Relaxed structures from a DFT study of TiHCpCl2 adsorbed on Al-terminated Al3Ti(110)

They can include metastable forms and reference structures, such as a clean host or a free molecule. Learned potentials proposed many of the starting structures, and made any amorphous part.

A slab (Al66C5Cl2H6Ti19), relaxed in rev-vdW-DF2 with the first 48 atoms held:
98
Lattice="10.842 0 0 -2.7105 12.9145 0 0 0 25" pbc="T T F"
Al 1.355 2.152 6
Al 4.066 2.152 6
Al 6.776 2.152 6
Al 9.487 2.152 6
Al -1.355 6.457 6
Al 1.355 6.457 6
Al 4.066 6.457 6
Al 6.776 6.457 6
Al -1.355 10.762 6
Al 1.355 10.762 6
Al 4.066 10.762 6
Al 6.776 10.762 6
Al 0 0 7.355
Ti 2.711 0 7.355
Al 5.421 0 7.355
Ti 8.132 0 7.355
Ti 0 4.305 7.355
Al 2.71 4.305 7.355
Ti 5.421 4.305 7.355
Al 8.132 4.305 7.355
Al 0 8.61 7.355
Ti 2.711 8.61 7.355
Al 5.421 8.61 7.355
Ti 8.131 8.61 7.355
Al 1.355 2.152 8.71
Al 4.066 2.152 8.71
Al 6.776 2.152 8.71
Al 9.487 2.152 8.71
Al -1.355 6.457 8.71
Al 1.355 6.457 8.71
Al 4.066 6.457 8.71
Al 6.776 6.457 8.71
Al -1.355 10.762 8.71
Al 1.355 10.762 8.71
Al 4.066 10.762 8.71
Al 6.776 10.762 8.71
Ti 0 0 10.066
Al 2.711 0 10.066
Ti 5.421 0 10.066
Al 8.132 0 10.066
Al 0 4.305 10.066
Ti 2.71 4.305 10.066
Al 5.421 4.305 10.066
Ti 8.132 4.305 10.066
Ti 0 8.61 10.066
Al 2.711 8.61 10.066
Ti 5.421 8.61 10.066
Al 8.131 8.61 10.066
Al 1.359 2.164 11.41
Al 4.064 2.157 11.413
Al 6.776 2.153 11.414
Al 9.486 2.161 11.413
Al -1.356 6.46 11.401
Al 1.362 6.464 11.428
Al 4.06 6.463 11.428
Al 6.776 6.46 11.399
Al -1.353 10.759 11.375
Al 1.353 10.754 11.417
Al 4.067 10.754 11.418
Al 6.774 10.759 11.376
Ti 2.699 0.004 12.776
Ti 8.144 0.002 12.778
Ti 0 4.327 12.787
Ti 5.422 4.319 12.787
Ti 2.711 8.602 12.79
Ti 8.131 8.614 12.762
Al -0.022 8.631 12.882
Al 5.442 8.635 12.878
Al 0.001 0.057 12.957
Al 2.711 4.34 12.973
Al 8.131 4.298 12.957
Al 2.71 12.856 13.068
Al -1.388 10.789 14.002
Al 6.811 10.788 14.003
Al 6.775 2.148 14.069
Al 1.36 2.168 14.067
Al 4.067 2.154 14.064
Al 9.484 2.163 14.075
Al 1.313 6.463 14.103
Al 4.11 6.466 14.106
Al 6.792 6.466 14.053
Al 9.472 6.467 14.056
Al 1.283 10.749 14.145
Al 4.137 10.748 14.147
H 2.707 9.152 14.494
Ti 2.702 8.064 15.999
Cl 1.034 9.896 16.337
Cl 4.382 9.886 16.337
H 1.45 5.211 16.515
H 4.147 5.334 16.622
C 2.031 6.005 16.98
C 3.461 6.069 17.037
C 1.519 7.063 17.777
C 3.81 7.165 17.872
H 0.467 7.306 17.909
H 4.821 7.496 18.094
C 2.614 7.775 18.329
H 2.549 8.669 18.944

A slab (Al66C5Cl2H6Ti19, net moment 0.6 μB), relaxed in rev-vdW-DF2 with the first 48 atoms held:
98
Lattice="10.842 0 0 -2.7105 12.9145 0 0 0 25" pbc="T T F"
Al 1.355 2.152 6
Al 4.066 2.152 6
Al 6.776 2.152 6
Al 9.487 2.152 6
Al -1.355 6.457 6
Al 1.355 6.457 6
Al 4.066 6.457 6
Al 6.776 6.457 6
Al -1.355 10.762 6
Al 1.355 10.762 6
Al 4.066 10.762 6
Al 6.776 10.762 6
Al 0 0 7.355
Ti 2.711 0 7.355
Al 5.421 0 7.355
Ti 8.132 0 7.355
Ti 0 4.305 7.355
Al 2.71 4.305 7.355
Ti 5.421 4.305 7.355
Al 8.132 4.305 7.355
Al 0 8.61 7.355
Ti 2.711 8.61 7.355
Al 5.421 8.61 7.355
Ti 8.131 8.61 7.355
Al 1.355 2.152 8.71
Al 4.066 2.152 8.71
Al 6.776 2.152 8.71
Al 9.487 2.152 8.71
Al -1.355 6.457 8.71
Al 1.355 6.457 8.71
Al 4.066 6.457 8.71
Al 6.776 6.457 8.71
Al -1.355 10.762 8.71
Al 1.355 10.762 8.71
Al 4.066 10.762 8.71
Al 6.776 10.762 8.71
Ti 0 0 10.066
Al 2.711 0 10.066
Ti 5.421 0 10.066
Al 8.132 0 10.066
Al 0 4.305 10.066
Ti 2.71 4.305 10.066
Al 5.421 4.305 10.066
Ti 8.132 4.305 10.066
Ti 0 8.61 10.066
Al 2.711 8.61 10.066
Ti 5.421 8.61 10.066
Al 8.131 8.61 10.066
Al 1.353 2.151 11.385
Al 4.066 2.158 11.417
Al 6.773 2.161 11.435
Al 9.483 2.151 11.375
Al 1.353 6.458 11.383
Al 4.066 6.453 11.416
Al 6.772 6.45 11.436
Al 9.482 6.458 11.375
Al -1.356 10.762 11.411
Al 1.356 10.767 11.408
Al 4.065 10.765 11.412
Al 6.774 10.755 11.412
Ti 2.711 0.007 12.782
Ti 8.138 0.009 12.783
Ti 0.009 4.306 12.765
Ti 2.709 8.607 12.782
Ti 8.14 8.597 12.782
Al 2.686 4.304 12.925
Ti 5.411 4.304 12.854
Al 8.162 4.308 12.852
Al 0.004 8.643 12.947
Al 5.423 0.02 12.981
Al 5.424 8.593 12.986
Al 8.134 12.881 12.953
Al 1.335 2.128 14.016
Al 9.51 2.144 14.004
Al -1.33 6.467 14.004
Al 1.338 6.482 14.012
Al 4.016 2.128 14.084
Al 4.02 6.482 14.082
Al -1.359 10.755 14.071
Al 1.359 10.769 14.065
Al 4.073 10.768 14.067
Al 6.776 10.758 14.071
Al 6.795 2.105 14.188
Al 6.796 6.505 14.187
H 6.297 4.292 14.418
H 1.999 4.3 15.842
Ti 5.057 4.308 15.829
Cl 6.864 2.599 16.438
Cl 6.885 5.994 16.432
C 2.821 4.311 16.555
H 3.144 6.505 16.913
H 3.166 2.129 16.958
C 3.44 3.166 17.132
C 3.431 5.474 17.106
C 4.425 3.628 18.046
C 4.418 5.041 18.031
H 5.09 3.003 18.633
H 5.077 5.685 18.605

A slab (Al66C5Cl2H6Ti19), relaxed in rev-vdW-DF2 with the first 48 atoms held:
98
Lattice="10.842 0 0 -2.7105 12.9145 0 0 0 25" pbc="T T F"
Al 1.355 2.152 6
Al 4.066 2.152 6
Al 6.776 2.152 6
Al 9.487 2.152 6
Al -1.355 6.457 6
Al 1.355 6.457 6
Al 4.066 6.457 6
Al 6.776 6.457 6
Al -1.355 10.762 6
Al 1.355 10.762 6
Al 4.066 10.762 6
Al 6.776 10.762 6
Al 0 0 7.355
Ti 2.711 0 7.355
Al 5.421 0 7.355
Ti 8.132 0 7.355
Ti 0 4.305 7.355
Al 2.71 4.305 7.355
Ti 5.421 4.305 7.355
Al 8.132 4.305 7.355
Al 0 8.61 7.355
Ti 2.711 8.61 7.355
Al 5.421 8.61 7.355
Ti 8.131 8.61 7.355
Al 1.355 2.152 8.71
Al 4.066 2.152 8.71
Al 6.776 2.152 8.71
Al 9.487 2.152 8.71
Al -1.355 6.457 8.71
Al 1.355 6.457 8.71
Al 4.066 6.457 8.71
Al 6.776 6.457 8.71
Al -1.355 10.762 8.71
Al 1.355 10.762 8.71
Al 4.066 10.762 8.71
Al 6.776 10.762 8.71
Ti 0 0 10.066
Al 2.711 0 10.066
Ti 5.421 0 10.066
Al 8.132 0 10.066
Al 0 4.305 10.066
Ti 2.71 4.305 10.066
Al 5.421 4.305 10.066
Ti 8.132 4.305 10.066
Ti 0 8.61 10.066
Al 2.711 8.61 10.066
Ti 5.421 8.61 10.066
Al 8.131 8.61 10.066
Al 1.355 2.146 11.411
Al 4.067 2.15 11.41
Al 6.78 2.159 11.409
Al 9.488 2.152 11.411
Al 4.062 6.449 11.382
Al 1.352 6.456 11.371
Al 6.777 6.465 11.408
Al 9.481 6.468 11.427
Al -1.358 10.76 11.418
Al 1.354 10.761 11.38
Al 4.059 10.768 11.386
Al 6.777 10.757 11.406
Ti 0.008 4.316 12.79
Ti 5.427 4.315 12.784
Ti 2.716 8.604 12.758
Ti 8.104 8.623 12.796
Ti 0.008 12.885 12.782
Ti 5.417 12.908 12.774
Al 5.422 0.021 12.948
Al 0.003 8.6 12.908
Al 5.393 8.62 12.939
Al 2.718 4.267 12.951
Al 8.143 4.347 13.021
Al 8.139 12.853 12.997
Al 1.397 6.442 14.002
Al 4.062 6.432 14.007
Al 1.387 10.756 14.013
Al 4.039 10.782 14.023
Al 1.356 2.134 14.067
Al 4.066 2.141 14.069
Al 9.491 2.147 14.061
Al 6.784 2.152 14.06
Al 6.765 6.496 14.055
Al 6.724 10.77 14.092
Al -1.333 6.507 14.174
Al -1.316 10.697 14.194
H 7.062 10.439 15.73
Ti 7.719 8.774 15.868
H 4.689 8.448 15.998
Cl -1.067 7.182 16.337
Cl -1.332 10.452 16.505
H 6.062 6.194 16.654
C 5.542 8.384 16.672
C 6.289 7.207 16.983
C 6.075 9.454 17.437
H 5.701 10.474 17.454
C 7.278 7.563 17.933
C 7.164 8.948 18.196
H 8.012 6.893 18.366
H 7.805 9.526 18.857

A slab (Al66C5Cl2H6Ti19, net moment 0.6 μB), relaxed in rev-vdW-DF2 with the first 48 atoms held:
98
Lattice="10.842 0 0 -2.7105 12.9145 0 0 0 25" pbc="T T F"
Al 1.355 2.152 6
Al 4.066 2.152 6
Al 6.776 2.152 6
Al 9.487 2.152 6
Al -1.355 6.457 6
Al 1.355 6.457 6
Al 4.066 6.457 6
Al 6.776 6.457 6
Al -1.355 10.762 6
Al 1.355 10.762 6
Al 4.066 10.762 6
Al 6.776 10.762 6
Al 0 0 7.355
Ti 2.711 0 7.355
Al 5.421 0 7.355
Ti 8.132 0 7.355
Ti 0 4.305 7.355
Al 2.71 4.305 7.355
Ti 5.421 4.305 7.355
Al 8.132 4.305 7.355
Al 0 8.61 7.355
Ti 2.711 8.61 7.355
Al 5.421 8.61 7.355
Ti 8.131 8.61 7.355
Al 1.355 2.152 8.71
Al 4.066 2.152 8.71
Al 6.776 2.152 8.71
Al 9.487 2.152 8.71
Al -1.355 6.457 8.71
Al 1.355 6.457 8.71
Al 4.066 6.457 8.71
Al 6.776 6.457 8.71
Al -1.355 10.762 8.71
Al 1.355 10.762 8.71
Al 4.066 10.762 8.71
Al 6.776 10.762 8.71
Ti 0 0 10.066
Al 2.711 0 10.066
Ti 5.421 0 10.066
Al 8.132 0 10.066
Al 0 4.305 10.066
Ti 2.71 4.305 10.066
Al 5.421 4.305 10.066
Ti 8.132 4.305 10.066
Ti 0 8.61 10.066
Al 2.711 8.61 10.066
Ti 5.421 8.61 10.066
Al 8.131 8.61 10.066
Al 1.349 2.145 11.374
Al 6.78 2.146 11.427
Al 9.482 2.144 11.419
Al 4.061 2.156 11.383
Al -1.353 6.448 11.41
Al 1.357 6.449 11.408
Al 4.068 6.456 11.406
Al 6.779 6.453 11.412
Al -1.362 10.766 11.384
Al 1.356 10.758 11.401
Al 4.061 10.771 11.38
Al 6.772 10.767 11.425
Ti 2.699 0.001 12.771
Ti 0.005 4.275 12.774
Ti 5.421 4.299 12.78
Ti 2.709 8.586 12.777
Ti 8.154 8.601 12.778
Al 5.368 0.013 12.86
Al 2.713 4.325 12.937
Ti 5.376 12.91 12.888
Al 8.14 4.288 12.968
Al 0.013 8.572 12.967
Al 5.444 8.616 12.989
Al 8.116 12.905 12.952
Al 1.394 2.16 14.003
Al 4.054 2.174 14.015
Al -1.307 10.733 14.018
Al 3.988 10.683 13.973
Al 1.344 10.759 14.041
Al 6.745 2.193 14.096
Al -1.346 6.436 14.068
Al 1.353 6.434 14.067
Al 4.078 6.442 14.063
Al 6.789 6.454 14.07
Al 9.519 2.181 14.179
Al 6.863 10.703 14.161
H 4.898 12.21 14.548
H 4.958 0.135 15.947
Ti 7.994 0.389 15.996
Cl 6.796 11.297 16.4
Cl 9.851 1.877 16.501
C 5.753 0.278 16.679
H 5.883 2.516 16.87
C 6.253 1.531 17.147
H 3.603 11.091 17.209
C 3.749 12.161 17.347
C 7.254 1.26 18.115
C 4.682 12.773 18.232
H 7.846 2.004 18.64
H 5.397 12.253 18.864

A slab (Al66C5Cl2H6Ti19), relaxed in rev-vdW-DF2 with the first 48 atoms held:
98
Lattice="10.842 0 0 -2.7105 12.9145 0 0 0 25" pbc="T T F"
Al 1.355 2.152 6
Al 4.066 2.152 6
Al 6.776 2.152 6
Al 9.487 2.152 6
Al -1.355 6.457 6
Al 1.355 6.457 6
Al 4.066 6.457 6
Al 6.776 6.457 6
Al -1.355 10.762 6
Al 1.355 10.762 6
Al 4.066 10.762 6
Al 6.776 10.762 6
Al 0 0 7.355
Ti 2.711 0 7.355
Al 5.421 0 7.355
Ti 8.132 0 7.355
Ti 0 4.305 7.355
Al 2.71 4.305 7.355
Ti 5.421 4.305 7.355
Al 8.132 4.305 7.355
Al 0 8.61 7.355
Ti 2.711 8.61 7.355
Al 5.421 8.61 7.355
Ti 8.131 8.61 7.355
Al 1.355 2.152 8.71
Al 4.066 2.152 8.71
Al 6.776 2.152 8.71
Al 9.487 2.152 8.71
Al -1.355 6.457 8.71
Al 1.355 6.457 8.71
Al 4.066 6.457 8.71
Al 6.776 6.457 8.71
Al -1.355 10.762 8.71
Al 1.355 10.762 8.71
Al 4.066 10.762 8.71
Al 6.776 10.762 8.71
Ti 0 0 10.066
Al 2.711 0 10.066
Ti 5.421 0 10.066
Al 8.132 0 10.066
Al 0 4.305 10.066
Ti 2.71 4.305 10.066
Al 5.421 4.305 10.066
Ti 8.132 4.305 10.066
Ti 0 8.61 10.066
Al 2.711 8.61 10.066
Ti 5.421 8.61 10.066
Al 8.131 8.61 10.066
Al 6.782 2.148 11.421
Al 9.504 2.143 11.383
Al 1.355 2.155 11.361
Al 4.058 2.16 11.39
Al -1.356 6.458 11.411
Al 1.354 6.46 11.405
Al 4.069 6.461 11.404
Al 6.774 6.457 11.414
Al -1.356 10.761 11.375
Al 1.351 10.767 11.389
Al 4.072 10.766 11.423
Al 6.785 10.766 11.406
Ti 8.16 0.003 12.746
Ti 5.432 4.312 12.75
Ti -0.005 4.32 12.761
Ti 2.715 8.602 12.762
Ti 8.122 8.602 12.774
Al 5.457 0.066 12.902
Al 2.706 4.344 12.914
Ti 0.03 12.913 12.913
Al 8.129 4.32 13.002
Al -0.001 8.594 12.952
Al 5.415 8.605 12.983
Al -2.699 12.903 12.968
Al 1.312 2.203 13.981
Al 9.498 2.165 14.01
Al -1.407 10.707 13.985
Al 1.388 10.707 14.03
Al 4.076 2.297 14.089
Al 4.074 6.448 14.063
Al 1.354 6.472 14.069
Al 6.77 6.45 14.069
Al 9.482 6.464 14.069
Al 4.058 10.806 14.081
Al 6.751 10.761 14.057
Al 6.787 2.162 14.178
H 3.035 0.059 14.795
Ti 1.926 12.814 15.722
H 0.936 9.795 16.15
Cl 6.723 1.307 16.329
Cl 3.623 2.237 16.324
C 1.247 10.749 16.586
H -0.702 11.838 16.885
H 3.434 10.389 16.983
C 2.549 11 17.14
C 0.361 11.751 17.102
C 2.449 12.13 17.98
C 1.109 12.587 17.962
H 3.442 0.542 18.491
H 3.27 12.596 18.518
